Relaxed point defects in Cu7Ag (Fm-3m)

Each is one defect in a periodic cell, named by the atoms that it adds and removes. Nearby atoms may have rearranged, and its site needn't be the most stable one. Unless it was free, the lattice is the bulk crystal's, which may come from another functional.

B in place of one Cu atom (Ag8BCu55), relaxed in r2SCAN:
64
Lattice="7.3147 0 -7.3147 -7.3147 -7.3147 0 0 7.3147 -7.3147" pbc="T T T"
B 0.969 1.833 -12.798
Cu 1.883 3.689 -12.793
Cu 5.482 3.669 -12.806
Cu 7.291 5.495 -12.803
Ag -0.024 0.144 -11.112
Cu -1.798 -1.79 -10.972
Cu 1.776 -1.801 -10.965
Cu 5.482 1.824 -10.962
Cu 7.296 3.662 -10.969
Cu 1.817 5.476 -10.965
Cu 1.883 1.837 -10.941
Ag 3.701 3.683 -10.947
Cu -1.798 0.004 -9.178
Cu 1.776 -0.004 -9.167
Cu 1.817 3.665 -9.154
Cu -1.798 -3.657 -9.106
Cu 1.776 -3.649 -9.117
Cu -3.644 -1.826 -9.142
Cu -0.016 -1.826 -9.142
Cu 3.643 -1.827 -9.142
Cu 5.495 -0.002 -9.112
Cu -0.023 1.835 -9.149
Cu 3.647 1.828 -9.143
Cu 7.291 1.827 -9.135
Cu 1.817 7.311 -9.13
Cu -1.798 -1.862 -7.312
Cu 1.776 -1.851 -7.32
Cu 5.495 -1.796 -7.317
Ag -3.615 -0.021 -7.336
Cu -0.018 0 -7.315
Ag 3.6 -0.016 -7.331
Cu -5.433 1.824 -7.342
Cu -1.833 1.838 -7.322
Cu 1.799 1.832 -7.329
Cu 5.4 1.819 -7.31
Ag -0.012 3.668 -7.321
Cu 3.633 3.669 -7.322
Cu 1.817 5.5 -7.319
Cu -0.002 -7.204 -7.205
Ag -0.024 -3.797 -7.171
Cu -1.915 -3.658 -5.473
Cu -3.669 -1.826 -5.482
Cu -0.023 -1.833 -5.481
Cu 3.647 -1.827 -5.487
Cu -5.433 -0.026 -5.491
Cu -1.833 -0.007 -5.478
Cu 1.799 -0.014 -5.483
Cu 5.4 0.005 -5.497
Cu -3.627 1.831 -5.485
Cu -0.022 1.831 -5.485
Cu 3.595 1.831 -5.485
Cu 1.799 3.675 -5.486
Cu -0.001 -3.766 -3.767
Cu -1.915 -5.472 -3.659
Cu -1.82 -1.858 -3.653
Ag -3.715 -3.637 -3.638
Cu -3.636 -0.025 -3.629
Ag -0.012 -0.006 -3.648
Cu 3.633 -0.007 -3.647
Cu 1.799 1.829 -3.64
Cu -1.82 -3.652 -1.859
Cu -3.669 -5.481 -1.826
Cu -0.002 -1.827 -1.828
Cu -3.636 -3.629 -0.025
